Relaxed structures from a DFT study of atomic F adsorbed on Si-terminated C54-TiSi2(111) precovered with 8.8 Si per nm²

They can include metastable forms and reference structures, such as a clean host or a free molecule. Learned potentials proposed many of the starting structures, and made any amorphous part.

A slab (FSi60Ti24), relaxed in rev-vdW-DF2 with the first 30 atoms held:
85
Lattice="11.8869 0 0 -3.2621 11.4608 0 0 0 22.5" pbc="T T F"
Si 0.07 2.651 6
Si 6.014 2.651 6
Si 2.945 6.471 6
Si 8.889 6.471 6
Si -0.123 10.292 6
Si 5.82 10.292 6
Si 3.042 1.896 6.934
Si 8.986 1.896 6.934
Si -0.026 5.716 6.934
Si 5.917 5.716 6.934
Si 2.849 9.536 6.934
Si 8.792 9.536 6.934
Ti 5.072 0.384 7.256
Ti 11.016 0.384 7.256
Ti 2.004 4.204 7.256
Ti 7.947 4.204 7.256
Ti -1.065 8.024 7.256
Ti 4.879 8.024 7.256
Ti -0.968 3.448 8.19
Ti 4.975 3.448 8.19
Ti 1.907 7.269 8.19
Ti 7.85 7.269 8.19
Ti -1.162 11.089 8.19
Ti 4.782 11.089 8.19
Si 1.062 1.936 8.512
Si 7.005 1.936 8.512
Si 3.937 5.757 8.512
Si 9.88 5.757 8.512
Si 0.868 9.577 8.512
Si 6.812 9.577 8.512
Si 4.011 1.19 9.426
Si 9.958 1.187 9.427
Si 0.947 5.003 9.425
Si 6.893 5.005 9.427
Si -2.123 8.827 9.436
Si 3.826 8.826 9.424
Si 2.915 3.444 9.704
Si 8.857 3.442 9.7
Si -0.15 7.259 9.707
Si 5.786 7.262 9.699
Si 2.719 11.081 9.703
Si 8.659 11.087 9.691
Si -0.036 2.655 10.684
Si 5.906 2.656 10.678
Si 2.836 6.47 10.684
Si 8.777 6.47 10.679
Si -0.221 10.293 10.702
Si 5.705 10.294 10.681
Ti 2.033 1.155 11.014
Ti 7.967 1.161 10.99
Ti -1.042 4.982 10.988
Ti 4.898 4.976 10.985
Ti 1.837 8.79 10.982
Ti 7.765 8.791 10.992
Ti 4.934 0.392 11.932
Ti 10.858 0.396 11.925
Ti 1.865 4.205 11.936
Ti 7.802 4.2 11.925
Ti 4.742 8.028 11.935
Ti -1.204 8.027 11.969
Si -2.267 10.399 12.1
Si 3.931 2.755 12.168
Si 9.865 2.752 12.172
Si 6.796 6.55 12.162
Si 0.86 6.566 12.187
Si 3.728 10.384 12.18
Si 0.941 1.897 13.193
Si 6.9 1.899 13.197
Si 3.839 5.703 13.2
Si 9.772 5.706 13.191
Si 0.876 9.583 13.208
Si 6.713 9.56 13.192
Si 8.59 8.057 13.547
Si 2.867 0.431 13.594
Si 8.802 0.429 13.577
Si -0.201 4.243 13.564
Si 5.751 4.249 13.572
Si 2.682 8.037 13.572
Si -1.298 9.585 14.188
Si 4.798 1.965 14.333
Si 10.735 1.971 14.344
Si 7.683 5.79 14.335
Si 4.617 9.605 14.349
Si 1.747 5.774 14.355
F -1.321 9.465 15.806

A slab (FSi60Ti24), relaxed in rev-vdW-DF2 with the first 30 atoms held:
85
Lattice="11.8869 0 0 -3.2621 11.4608 0 0 0 22.5" pbc="T T F"
Si 0.07 2.651 6
Si 6.014 2.651 6
Si 2.945 6.471 6
Si 8.889 6.471 6
Si -0.123 10.292 6
Si 5.82 10.292 6
Si 3.042 1.896 6.934
Si 8.986 1.896 6.934
Si -0.026 5.716 6.934
Si 5.917 5.716 6.934
Si 2.849 9.536 6.934
Si 8.792 9.536 6.934
Ti 5.072 0.384 7.256
Ti 11.016 0.384 7.256
Ti 2.004 4.204 7.256
Ti 7.947 4.204 7.256
Ti -1.065 8.024 7.256
Ti 4.879 8.024 7.256
Ti -0.968 3.448 8.19
Ti 4.975 3.448 8.19
Ti 1.907 7.269 8.19
Ti 7.85 7.269 8.19
Ti -1.162 11.089 8.19
Ti 4.782 11.089 8.19
Si 1.062 1.936 8.512
Si 7.005 1.936 8.512
Si 3.937 5.757 8.512
Si 9.88 5.757 8.512
Si 0.868 9.577 8.512
Si 6.812 9.577 8.512
Si 4.015 1.184 9.427
Si 9.959 1.186 9.424
Si 0.935 5.007 9.43
Si 6.892 5.012 9.429
Si -2.119 8.826 9.418
Si 3.823 8.825 9.424
Si 2.91 3.445 9.701
Si 8.857 3.442 9.705
Si -0.157 7.269 9.722
Si 5.787 7.256 9.699
Si 2.721 11.081 9.699
Si 8.66 11.083 9.689
Si 5.907 2.649 10.679
Si -0.044 2.651 10.682
Si 2.837 6.469 10.687
Si 8.796 6.503 10.708
Si -0.219 10.293 10.679
Si 5.707 10.292 10.68
Ti 7.757 8.809 10.931
Ti 2.013 1.144 10.983
Ti 7.97 1.151 10.987
Ti -1.049 4.981 11.011
Ti 4.906 4.978 10.997
Ti 1.834 8.793 10.988
Ti 4.936 0.381 11.926
Ti 10.869 0.362 11.931
Ti 1.852 4.203 11.936
Ti 7.804 4.208 11.939
Ti 4.756 8.024 11.932
Ti -1.203 8.026 11.979
Si 3.91 2.729 12.147
Si -2.227 10.355 12.112
Si 9.868 2.732 12.173
Si 0.857 6.565 12.18
Si 6.825 6.601 12.167
Si 3.738 10.372 12.165
Si 0.942 1.899 13.19
Si 6.912 1.852 13.205
Si 3.824 5.713 13.195
Si 9.742 5.734 13.233
Si 0.837 9.563 13.209
Si 6.841 9.333 13.294
Si 8.812 0.375 13.574
Si 2.861 0.452 13.557
Si -0.228 4.237 13.578
Si 5.699 4.178 13.551
Si 2.697 8.059 13.589
Si -1.287 9.68 14.238
Si 10.736 1.943 14.343
Si 4.81 1.952 14.33
Si 7.586 5.634 14.258
Si 1.731 5.781 14.348
Si 8.71 8.005 14.26
Si 4.665 9.572 14.302
F 8.811 7.868 15.891
